Relaxed structures from a DFT study of these cases:
- Al on Zn's site with added H near the interface of amorphous Al2O3 on amorphous InGaZn4O7
- Al on Zn's site near the interface of amorphous Al2O3 on amorphous InGaZn4O7

They can include metastable forms and reference structures, such as a clean host or a free molecule. Learned potentials proposed many of the starting structures, and made any amorphous part.

A periodic cell (Al53Ga11HIn11O155Zn43, charge +1, net moment 1 μB), relaxed in r2SCAN:
274
Lattice="11 0 0 0 11 0 0 0 25.5228" pbc="T T T"
Al 3.611 1.351 0.058
Zn 3.563 4.389 0.061
Zn 0.545 1.324 0.243
O 5.519 3.897 0.17
O 8.543 7.732 0.179
Al 10.683 4.563 0.368
Zn 2.216 6.981 0.429
Zn 10.496 7.877 0.447
Zn 5.076 8.63 0.427
Ga 6.629 0.496 0.536
O 6.992 9.726 0.613
In 7.549 5.793 0.675
O 3.195 8.844 0.815
Zn 8.605 2.317 1.438
O 6.015 7.181 1.448
O 2.986 5.586 1.452
O 3.938 1.886 1.707
O 10.401 1.554 1.842
O 6.849 1.386 2.135
O 7.734 3.991 2.077
O 0.883 7.578 2.056
In 7.742 8.434 2.147
O 10.848 4.464 2.154
In 5.667 3.194 2.287
Zn 4.459 6.497 2.389
Zn 1.361 5.67 2.618
O 8.742 6.603 2.574
Zn 2.339 8.884 2.677
Zn 10.707 10.892 2.81
O 9.533 9.351 2.981
O 1.664 10.686 3.029
Ga 3.041 0.955 3.06
Zn 0.338 2.768 3.176
O 4.878 4.862 3.347
Zn 10.486 7.654 3.473
In 8.96 4.812 3.637
O 3.807 7.889 3.627
O 6.955 9.56 3.686
Zn 6.328 0.569 3.817
O 2.157 2.435 3.814
O 4.416 10.964 3.775
Zn 5.207 9.02 4.432
O 5.364 2.467 4.48
O 1.94 5.454 4.487
Ga 8.661 10.014 4.635
O 10.204 3.369 4.715
In 3.424 3.845 4.713
O 0.986 8.379 4.737
O 10.289 0.165 4.795
Zn 5.731 5.835 4.817
O 9.969 6.343 5.075
Zn 2.637 7.271 5.09
O 7.558 5.063 5.239
Zn 1.067 10.345 5.197
O 7.662 0.463 5.329
Zn 4.37 0.732 5.632
O 6.373 7.435 5.61
Zn 9.429 1.631 5.827
In 0.378 4.811 5.814
Ga 8.151 6.88 5.908
O 8.922 8.695 5.913
O 2.521 0.351 6.11
O 4.676 4.736 6.098
In 6.457 3.335 6.156
O 4.99 9.844 6.195
In 10.83 7.95 6.486
O 1.91 3.595 6.698
O 3.312 7.725 6.841
Zn 1.502 1.679 6.946
Zn 6.603 10.871 6.86
O 8.212 2.553 7.048
O 5.429 1.539 7.164
Zn 5.365 8.207 7.23
O 0.874 9.539 7.256
Zn 2.977 9.687 7.265
O 10.709 1.498 7.55
O 0.61 6.229 7.498
O 8.749 6.856 7.742
Zn 4.741 5.207 7.961
O 6.296 4.103 8.232
Zn 2.397 6.824 8.241
Zn 9.662 2.921 8.401
O 6.723 9.727 8.396
Zn 0.003 10.771 8.432
Zn 4.161 1.181 8.639
Ga 2.037 3.795 8.567
O 5.652 6.839 8.575
Zn 6.848 2.286 8.671
Zn 7.359 5.683 8.79
In 8.332 8.609 8.908
O 3.944 10.268 8.881
O 2.483 2.06 9.011
Zn 10.332 5.776 8.969
O 3.186 5.105 9.129
O 8.864 4.565 9.349
O 0.44 3.987 9.424
O 9.569 10.114 9.643
O 8.463 2.029 9.848
O 5.609 1.427 10.003
O 2.51 7.609 9.965
O 1.215 10.597 9.978
Zn 5.843 10.376 10.092
O 7.679 7.256 10.369
Zn 5.709 7.431 10.405
In 2.976 9.581 10.614
O 10.556 6.64 10.746
Ga 8.777 0.514 10.817
In 1.591 1.413 10.862
Ga 8.468 3.599 10.884
Zn 3.688 5.334 11.052
Ga 1.228 7.219 11.182
Zn 0.546 4.463 11.314
O 4.913 8.989 11.286
Zn 10.832 9.937 11.295
O 7.385 10.494 11.327
O 6.758 3.848 11.423
O 10.46 1.005 11.524
Ga 5.526 2.466 11.497
O 3.978 3.463 11.701
O 3.219 0.348 11.834
Zn 8.949 7.31 11.782
O 5.146 6.247 11.942
O 9.818 3.98 12.054
O 1.913 5.751 12.143
O 1.259 8.804 12.085
O 1.338 2.886 12.318
O 9.49 9.007 12.645
Zn 6.521 5.204 12.816
O 8.369 1.878 12.914
Zn 4.845 7.925 12.946
O 5.627 1.457 13.099
Ga 10.179 2.232 13.075
Al 2.92 3.244 13.056
Zn 7.708 9.802 13.051
Al 4.094 0.545 13.332
O 8.18 6.335 13.448
Zn 0.048 8.519 13.64
Zn 9.696 5.181 13.684
Al 2.047 6.091 14.018
O 3.192 7.486 13.985
O 3.216 1.846 14.104
Ga 7.085 2.229 14.145
O 6.415 8.391 14.087
O 0 0.948 14.158
O 0.248 6.613 14.204
O 2.822 4.498 14.253
O 6.554 4.026 14.364
O 4.194 10.05 14.366
O 10.409 3.612 14.493
O 7.205 10.692 14.696
Zn 1.522 1.846 14.857
Al 7.631 7.308 14.899
O 1.223 9.499 14.862
Al 2.888 8.919 14.98
H 4.296 6.345 15.174
Al 5.777 9.808 15.287
Al 0.217 10.82 15.448
O 9.081 7.799 15.817
O 7.78 1.873 15.904
O 4.391 5.746 15.934
Al 6.082 4.646 15.984
O 1.896 6.074 15.987
Al 0.23 6.731 16.044
Al 8.09 0.178 16.11
Al 3.091 4.324 16.083
O 6.786 6.356 16.095
O 9.676 10.397 16.134
O 4.702 3.322 16.226
Al 10.78 3.796 16.163
O 1.541 3.273 16.257
O 5.317 0.172 16.601
O 1.146 0.7 16.587
O 10.192 5.433 16.641
O 3.188 8.416 16.636
O 6.324 8.884 16.7
O 7.498 4.186 17.049
Al 4.907 1.827 17.148
O 0.32 8.188 17.102
Al 9.678 8.881 17.056
O 9.939 2.857 17.316
Al 3.418 6.486 17.427
Al 1.662 2.013 17.575
Al 7.989 2.552 17.588
Al 8.663 5.359 17.619
Al 6.399 7.412 17.744
O 7.687 10.938 17.829
O 3.07 4.722 17.869
Al 1.899 8.667 17.874
O 3.322 1.555 17.953
Al 6.031 10.207 18.028
O 6.214 2.343 18.264
O 5.013 6.47 18.36
O 7.809 6.617 18.513
O 2.404 7.21 18.661
O 9.467 9.405 18.729
O 2.096 10.147 18.769
O 1.126 2.909 18.958
O 8.798 1.881 19.119
O 5.902 8.754 19.07
Al 10.22 3.051 19.164
O 9.21 4.577 19.165
Al 8.895 0.113 19.299
Al 3.324 0.349 19.274
O 5.071 0.106 19.375
Al 2.556 4.213 19.488
Al 5.768 3.103 19.769
O 3.963 3.12 20.095
O 6.477 4.709 20.062
O 1.145 5.275 20.068
Al 5.196 5.936 20.054
Al 10.002 8.5 20.123
Al 8.175 5.62 20.198
O 0.733 8.419 20.155
O 10.66 0.259 20.275
Al 2.018 6.959 20.37
O 9.3 7.003 20.492
Al 1.153 10.158 20.457
O 3.569 5.584 20.608
Al 5.025 8.634 20.602
O 7.727 10.779 20.609
O 2.451 0.391 20.81
Al 6.086 0.341 20.941
O 10.551 3.008 20.971
O 3.287 8.342 20.988
O 5.896 2.072 21.185
O 5.851 7.143 21.185
Al 0.598 4.343 21.441
Al 10.735 1.41 21.716
O 9.531 9.193 21.687
O 5.287 9.956 21.704
Al 4.221 2.643 21.867
O 2.225 3.739 22.044
O 8.377 5.539 22.058
O 1.83 6.625 22.153
Al 9.017 7.284 22.232
Al 8.385 10.46 22.278
O 0.931 10.08 22.38
Al 3.296 5.333 22.527
Al 2.347 0.312 22.617
O 9.218 1.112 22.55
O 3.958 1.139 22.773
O 4.723 4.098 22.806
Al 2.965 8.071 22.777
O 1.07 1.619 22.947
O 6.816 0.316 23.015
O 10.802 4.788 22.973
O 7.615 7.961 23.005
Al 5.969 7.216 23.101
O 4.208 6.831 23.151
O 10.437 7.48 23.293
O 7.551 3.371 23.402
Al 8.967 4.556 23.364
Al 10.606 9.303 23.412
Al 5.055 10.544 23.43
O 3.245 9.837 23.509
Al 7.883 1.653 23.578
Al 0.826 6.342 23.686
Al 1.649 3.259 23.796
O 8.95 9.937 23.938
Al 6.04 4.217 24.005
O 2.28 5.079 24.09
O 5.742 8.852 24.133
O 6.537 5.88 24.208
O 1.939 7.85 24.25
Al 7.679 8.879 24.591
O 3.047 2.737 24.746
Al 2.112 9.561 25.048
O 5.034 0.402 25.107
O 0.409 3.15 25.129
O 9.073 4.707 25.142
O 0.29 9.522 25.111
O 7.997 1.472 25.3
O 0.333 6.125 25.434
O 2.165 0.325 25.496

A periodic cell (Al53Ga11HIn11O155Zn43, charge +1, net moment 1 μB), relaxed in r2SCAN:
274
Lattice="11 0 0 0 11 0 0 0 25.5228" pbc="T T T"
Al 3.608 1.355 0.051
Zn 3.542 4.38 0.069
Zn 0.543 1.33 0.208
O 5.493 3.877 0.18
O 8.555 7.75 0.183
Al 10.67 4.568 0.369
Zn 2.225 6.963 0.408
Zn 5.082 8.632 0.399
Ga 6.632 0.496 0.527
Zn 10.504 7.895 0.471
O 6.999 9.727 0.591
In 7.554 5.808 0.688
O 3.201 8.842 0.804
Zn 8.602 2.309 1.43
O 5.998 7.194 1.442
O 2.981 5.589 1.459
O 3.917 1.884 1.713
O 10.408 1.553 1.826
O 6.851 1.366 2.132
O 7.74 3.977 2.075
O 0.874 7.583 2.1
In 7.734 8.437 2.133
O 10.845 4.453 2.159
In 5.685 3.192 2.285
Zn 4.457 6.503 2.399
Zn 1.351 5.673 2.615
O 8.684 6.583 2.577
Zn 2.37 8.867 2.641
Zn 10.682 10.877 2.747
O 9.539 9.333 2.958
O 1.66 10.662 3.01
Ga 3.04 0.946 3.056
Zn 0.321 2.756 3.183
O 4.871 4.867 3.346
Zn 10.484 7.652 3.528
O 3.792 7.887 3.647
In 8.94 4.797 3.651
O 6.951 9.578 3.665
Zn 6.304 0.604 3.848
O 4.391 10.964 3.821
O 2.132 2.38 3.886
O 5.44 2.488 4.418
Zn 5.249 8.965 4.439
O 1.949 5.436 4.479
Ga 8.658 10.005 4.605
O 10.192 3.338 4.739
In 3.441 3.826 4.686
O 10.296 0.154 4.765
Zn 5.738 5.765 4.846
O 0.958 8.372 4.846
O 9.956 6.316 5.05
Zn 1.085 10.321 5.035
Zn 2.625 7.258 5.113
O 7.562 5.013 5.289
O 7.666 0.431 5.35
O 6.368 7.401 5.569
Zn 4.295 0.556 5.694
Zn 9.398 1.579 5.846
In 0.377 4.814 5.788
O 8.936 8.664 5.842
Ga 8.152 6.874 5.888
O 4.654 4.677 6.125
O 2.426 0.2 6.154
In 6.438 3.26 6.178
O 5.017 9.759 6.219
In 10.796 7.973 6.588
Zn 1.418 1.675 6.703
O 1.876 3.549 6.704
O 3.28 7.667 6.883
Zn 6.628 10.784 6.887
O 5.392 1.456 7.086
O 8.181 2.439 7.132
Zn 5.324 8.112 7.209
Zn 2.857 9.582 7.369
O 10.725 1.441 7.536
O 0.609 6.176 7.452
O 0.869 9.349 7.641
O 8.723 6.875 7.725
Zn 4.658 5.096 8.018
O 6.242 4.02 8.25
Zn 2.349 6.782 8.304
Zn 9.719 2.863 8.421
O 6.729 9.656 8.447
O 5.605 6.754 8.54
Zn 4.198 1.159 8.581
Ga 1.996 3.752 8.565
Zn 0.073 10.815 8.56
Zn 6.939 2.267 8.716
Zn 7.302 5.646 8.718
Zn 10.304 5.774 8.922
O 3.835 10.275 8.945
O 2.65 2.139 9.139
In 8.287 8.475 9.08
O 8.831 4.519 9.174
O 3.129 5.039 9.226
O 0.376 3.938 9.391
O 9.487 10.1 9.611
O 5.657 1.422 9.97
O 8.592 2.055 10.033
O 2.495 7.534 10.032
Zn 5.677 10.245 10.068
O 1.098 10.832 10.257
O 7.566 7.065 10.445
O 10.506 7.082 10.351
Zn 5.554 7.29 10.385
Ga 8.536 0.341 10.684
In 2.837 9.535 10.667
Ga 8.446 3.776 10.834
In 2.002 1.538 11.008
Ga 1.131 7.16 11.183
Zn 0.373 4.298 11.308
Zn 3.479 5.144 11.27
O 4.788 8.867 11.257
Zn 10.697 9.764 11.276
Ga 5.491 2.471 11.434
O 6.73 3.843 11.422
O 7.138 10.448 11.364
O 3.436 0.3 11.849
O 9.581 4.848 11.801
Zn 9.018 6.905 11.777
O 4.971 6.184 11.948
O 3.982 3.355 12.047
O 9.708 0.308 12.109
O 1.264 8.771 12.069
O 0.681 2.579 12.203
O 1.624 5.602 12.154
O 9.414 8.658 12.616
Zn 6.466 5.296 12.73
Ga 10.151 1.772 13.031
Zn 4.857 7.908 12.952
Zn 7.794 9.663 13.002
O 5.653 1.607 13.206
O 8.616 2.789 13.299
Al 4.136 0.517 13.418
O 8.009 6.113 13.65
Zn 0.05 8.717 13.659
Zn 9.324 4.698 13.752
Al 4.211 3.284 13.928
Al 1.416 5.534 14.054
O 3.256 7.43 14.107
O 6.441 8.382 14.079
O 3.283 1.77 14.236
Ga 7.078 2.368 14.218
O 0.257 6.906 14.221
Zn 1.521 2.581 14.259
O 5.967 4.033 14.267
O 2.835 4.386 14.291
O 0.071 4.22 14.384
O 4.24 9.998 14.367
O 0.074 1.306 14.494
O 7.243 10.721 14.615
H 3.669 6.805 14.777
O 1.303 9.741 14.807
Al 7.611 7.297 14.943
Al 2.868 8.948 15.008
Al 5.834 9.806 15.249
Al 0.346 0.023 15.603
O 9.062 7.887 15.82
O 7.782 1.913 15.877
Al 5.829 4.837 16.014
O 1.412 5.657 16.022
O 4.214 5.774 16.011
Al 10.952 6.875 15.964
O 9.7 10.457 15.987
Al 8.112 0.208 16.053
O 4.563 3.271 16.094
Al 0.07 4.17 16.225
Al 2.961 4.396 16.204
O 6.7 6.447 16.169
O 1.616 3.139 16.272
O 5.35 0.218 16.552
O 9.935 5.584 16.56
O 3.111 8.356 16.632
O 6.305 8.928 16.704
O 7.352 4.234 16.893
Al 9.696 9.018 17.012
O 0.902 0.503 17.114
Al 4.861 1.832 17.128
O 0.31 8.26 17.054
O 10 3.13 17.178
Al 8.015 2.676 17.508
Al 3.531 6.492 17.54
Al 1.629 1.958 17.58
Al 8.505 5.397 17.561
Al 6.387 7.491 17.798
O 7.724 10.926 17.766
Al 1.871 8.65 17.894
O 3.313 1.531 17.958
O 3.08 4.737 17.97
Al 6.051 10.264 18.002
O 6.193 2.415 18.206
O 5.043 6.525 18.466
O 7.75 6.639 18.559
O 2.385 7.185 18.667
O 9.487 9.434 18.707
O 8.898 1.888 18.918
O 1.133 2.951 18.945
O 2.248 10.038 18.87
Al 10.246 3.127 19.054
O 9.077 4.552 19.092
O 5.912 8.823 19.08
Al 8.951 0.144 19.238
O 5.116 0.178 19.349
Al 3.352 0.352 19.29
Al 2.515 4.188 19.547
Al 5.744 3.108 19.746
O 3.95 3.102 20.127
O 6.448 4.704 20.085
O 1.106 5.3 20.078
Al 5.186 5.931 20.133
O 0.725 8.422 20.138
Al 9.996 8.498 20.091
Al 8.151 5.632 20.181
O 10.675 0.264 20.28
Al 1.995 6.962 20.377
O 9.328 6.982 20.476
Al 1.181 10.157 20.451
O 3.551 5.575 20.65
Al 5.018 8.647 20.601
O 7.776 10.855 20.567
O 2.448 0.431 20.815
Al 6.122 0.358 20.912
O 10.507 3.048 20.911
O 3.292 8.33 21.003
O 5.925 2.087 21.172
O 5.85 7.168 21.212
Al 0.536 4.374 21.44
Al 10.731 1.458 21.668
O 9.507 9.184 21.657
O 5.29 9.991 21.674
Al 4.273 2.625 21.873
O 2.16 3.777 22.04
O 8.351 5.552 22.044
O 1.812 6.64 22.166
Al 9.016 7.296 22.212
Al 8.419 10.501 22.242
O 0.949 10.058 22.379
O 9.23 1.151 22.538
Al 3.266 5.331 22.538
Al 2.342 0.322 22.61
O 3.965 1.141 22.785
O 4.701 4.089 22.825
Al 2.961 8.069 22.783
O 1.055 1.625 22.931
O 6.833 0.326 22.989
O 10.758 4.81 22.98
O 7.623 7.939 23.028
Al 5.965 7.22 23.117
O 4.199 6.823 23.174
O 10.428 7.493 23.291
O 7.53 3.381 23.413
Al 8.928 4.584 23.367
Al 10.615 9.307 23.407
Al 5.058 10.558 23.41
O 3.25 9.841 23.508
Al 7.888 1.666 23.569
Al 0.803 6.351 23.69
Al 1.629 3.264 23.781
O 8.963 9.955 23.908
Al 6.02 4.217 24.024
O 2.258 5.084 24.104
O 5.741 8.868 24.11
O 6.525 5.877 24.229
O 1.929 7.858 24.257
Al 7.701 8.892 24.574
O 3.018 2.736 24.747
Al 2.114 9.566 25.039
O 5.038 0.414 25.1
O 0.388 3.157 25.116
O 9.06 4.721 25.148
O 0.289 9.533 25.117
O 8.002 1.471 25.291
O 0.324 6.138 25.449
O 2.165 0.325 25.496

A periodic cell (Al53Ga11HIn11O155Zn43), relaxed in r2SCAN:
274
Lattice="11 0 0 0 11 0 0 0 25.5228" pbc="T T T"
Al 3.607 1.358 0.043
Zn 3.556 4.391 0.067
Zn 0.542 1.331 0.25
O 5.506 3.894 0.157
O 8.542 7.742 0.167
Al 10.679 4.568 0.362
Zn 2.199 6.996 0.443
Zn 5.068 8.633 0.43
Ga 6.619 0.5 0.536
Zn 10.488 7.88 0.468
O 6.989 9.73 0.608
In 7.548 5.795 0.685
O 3.187 8.858 0.81
Zn 8.597 2.312 1.446
O 2.977 5.592 1.445
O 6.002 7.189 1.437
O 3.93 1.887 1.691
O 10.392 1.546 1.828
O 6.84 1.385 2.13
O 7.717 3.983 2.063
O 10.849 4.463 2.14
O 0.878 7.579 2.051
In 7.738 8.433 2.15
In 5.654 3.194 2.294
Zn 4.454 6.496 2.393
O 8.71 6.58 2.531
Zn 1.358 5.661 2.63
Zn 2.336 8.888 2.691
Zn 10.704 10.89 2.811
O 9.534 9.338 2.983
O 1.663 10.694 2.999
Ga 3.041 0.96 3.057
Zn 0.332 2.766 3.174
O 4.864 4.86 3.347
Zn 10.5 7.658 3.486
In 8.95 4.807 3.626
O 3.804 7.891 3.625
O 6.961 9.565 3.686
Zn 6.334 0.567 3.816
O 2.154 2.441 3.798
O 4.42 10.961 3.753
Zn 5.202 9.03 4.428
O 5.352 2.461 4.484
O 1.922 5.461 4.497
Ga 8.667 10.016 4.645
O 10.183 3.358 4.694
In 3.404 3.851 4.74
O 1.002 8.397 4.732
O 10.293 0.164 4.789
Zn 5.729 5.843 4.809
O 9.954 6.374 5.043
Zn 2.639 7.266 5.098
O 7.552 5.064 5.225
Zn 1.077 10.363 5.201
O 7.668 0.473 5.322
Zn 4.385 0.765 5.611
O 6.38 7.448 5.591
Zn 9.432 1.649 5.811
In 0.349 4.806 5.836
Ga 8.158 6.883 5.891
O 8.922 8.719 5.952
O 2.54 0.377 6.088
O 4.687 4.749 6.098
In 6.46 3.347 6.154
O 4.994 9.863 6.189
In 10.848 7.975 6.488
O 1.945 3.602 6.689
O 3.332 7.737 6.839
Zn 1.508 1.695 6.929
Zn 6.608 10.886 6.858
O 8.213 2.562 7.046
O 5.441 1.552 7.166
Zn 5.377 8.211 7.215
O 0.908 9.569 7.242
Zn 3.009 9.71 7.244
O 10.718 1.506 7.539
O 0.617 6.262 7.509
O 8.734 6.825 7.721
Zn 4.742 5.219 7.959
O 6.295 4.109 8.243
Zn 2.405 6.845 8.241
Zn 9.676 2.95 8.373
O 6.737 9.741 8.393
Zn 0.02 10.783 8.423
Zn 4.168 1.201 8.632
Ga 2.047 3.807 8.56
O 5.653 6.852 8.573
Zn 6.858 2.29 8.662
Zn 7.36 5.691 8.772
In 8.36 8.613 8.845
O 3.96 10.286 8.879
O 2.494 2.075 9.021
Zn 10.339 5.791 8.964
O 3.191 5.119 9.133
O 0.45 3.99 9.425
O 8.87 4.585 9.352
O 9.583 10.119 9.636
O 8.478 2.042 9.836
O 5.616 1.439 10.004
O 2.53 7.626 9.972
O 1.222 10.609 9.983
Zn 5.86 10.387 10.081
O 7.697 7.294 10.351
Zn 5.731 7.459 10.396
In 2.989 9.603 10.606
Ga 8.793 0.513 10.778
O 10.573 6.618 10.773
In 1.589 1.435 10.856
Ga 8.478 3.61 10.87
Zn 3.706 5.349 11.041
Ga 1.243 7.228 11.178
Zn 0.55 4.48 11.309
O 4.923 9.009 11.289
Zn 10.841 9.945 11.291
O 7.39 10.531 11.33
O 6.777 3.845 11.443
O 10.462 1.017 11.524
Ga 5.536 2.471 11.498
O 3.997 3.482 11.713
O 3.215 0.365 11.844
Zn 8.957 7.335 11.763
O 5.163 6.263 11.935
O 9.823 3.975 12.055
O 1.264 8.809 12.091
O 1.931 5.765 12.15
O 1.345 2.903 12.328
O 9.495 9.021 12.652
Zn 6.534 5.22 12.809
O 8.372 1.877 12.948
Zn 4.851 7.936 12.935
Zn 7.724 9.84 13.046
O 5.628 1.471 13.112
Ga 10.175 2.241 13.068
Al 2.93 3.262 13.057
Al 4.092 0.563 13.337
O 8.188 6.35 13.448
Zn 0.054 8.526 13.637
Zn 9.706 5.193 13.666
Al 2.059 6.104 14.009
O 3.205 7.497 13.995
O 3.221 1.866 14.115
Ga 7.082 2.254 14.15
O 6.41 8.4 14.093
O 0.001 0.961 14.157
O 0.262 6.624 14.217
O 2.829 4.512 14.26
O 6.553 4.048 14.369
O 4.195 10.067 14.372
O 10.415 3.63 14.494
O 7.214 10.69 14.707
Zn 1.512 1.88 14.839
Al 7.633 7.321 14.893
O 1.227 9.509 14.866
Al 2.894 8.934 14.979
H 4.302 6.36 15.176
Al 5.779 9.813 15.282
Al 0.226 10.836 15.444
O 9.07 7.824 15.822
O 7.771 1.885 15.914
O 4.4 5.761 15.937
Al 6.082 4.664 15.985
O 1.913 6.086 16.003
Al 8.095 0.192 16.112
Al 3.095 4.337 16.085
O 6.799 6.37 16.102
Al 0.248 6.739 16.05
O 9.686 10.419 16.142
O 4.706 3.337 16.231
Al 10.78 3.814 16.162
O 1.542 3.291 16.259
O 5.318 0.185 16.602
O 1.153 0.716 16.583
O 10.196 5.451 16.647
O 3.188 8.432 16.638
O 6.303 8.892 16.705
Al 4.91 1.837 17.146
O 7.495 4.199 17.052
O 0.322 8.199 17.102
Al 9.682 8.898 17.053
O 9.937 2.873 17.313
Al 3.414 6.497 17.423
Al 1.667 2.027 17.569
Al 7.988 2.567 17.589
Al 8.659 5.378 17.615
Al 6.397 7.424 17.745
O 7.687 10.938 17.828
O 3.076 4.731 17.873
Al 1.901 8.681 17.873
O 3.325 1.567 17.954
Al 6.027 10.216 18.027
O 6.215 2.351 18.266
O 5.01 6.485 18.36
O 7.804 6.628 18.52
O 2.401 7.222 18.659
O 9.471 9.413 18.728
O 2.095 10.16 18.769
O 1.126 2.917 18.955
O 8.8 1.888 19.112
O 5.908 8.765 19.075
Al 10.22 3.061 19.158
O 9.206 4.587 19.16
Al 8.893 0.12 19.295
Al 3.323 0.361 19.276
O 5.069 0.115 19.378
Al 2.557 4.222 19.491
Al 5.764 3.11 19.769
O 3.961 3.124 20.094
O 6.473 4.715 20.057
O 1.141 5.286 20.061
Al 5.194 5.943 20.051
Al 10.004 8.507 20.12
Al 8.172 5.63 20.195
O 0.734 8.431 20.154
O 10.659 0.269 20.271
Al 2.017 6.969 20.367
O 9.307 7.007 20.488
Al 1.15 10.17 20.459
O 3.566 5.589 20.602
Al 5.025 8.639 20.601
O 7.726 10.789 20.604
O 2.449 0.397 20.812
Al 6.086 0.348 20.948
O 10.546 3.02 20.964
O 3.287 8.346 20.983
O 5.895 2.08 21.184
O 5.85 7.147 21.181
Al 0.593 4.355 21.435
Al 10.73 1.422 21.711
O 9.526 9.202 21.679
O 5.286 9.96 21.702
Al 4.219 2.649 21.866
O 2.221 3.749 22.031
O 8.37 5.549 22.051
O 1.828 6.632 22.147
Al 9.014 7.293 22.228
Al 8.384 10.469 22.273
O 0.924 10.091 22.38
O 9.213 1.123 22.544
Al 3.292 5.338 22.524
Al 2.341 0.32 22.623
O 3.956 1.143 22.767
O 4.721 4.106 22.796
Al 2.965 8.075 22.776
O 1.067 1.632 22.932
O 6.813 0.324 23.001
O 10.793 4.8 22.961
O 7.612 7.972 22.998
O 4.207 6.834 23.144
Al 5.968 7.221 23.102
O 10.437 7.489 23.28
O 7.544 3.378 23.391
Al 8.958 4.567 23.36
Al 10.603 9.308 23.416
Al 5.051 10.541 23.428
O 3.243 9.837 23.497
Al 7.877 1.661 23.575
Al 0.824 6.35 23.685
Al 1.646 3.268 23.79
O 8.947 9.946 23.931
Al 6.034 4.223 24.004
O 2.273 5.083 24.079
O 5.737 8.855 24.129
O 6.538 5.885 24.2
O 1.938 7.852 24.246
Al 7.678 8.887 24.59
O 3.048 2.746 24.729
Al 2.107 9.565 25.043
O 5.029 0.404 25.096
O 0.406 3.156 25.116
O 9.07 4.713 25.132
O 0.287 9.52 25.109
O 7.985 1.476 25.294
O 2.158 0.338 25.447
O 0.325 6.132 25.424
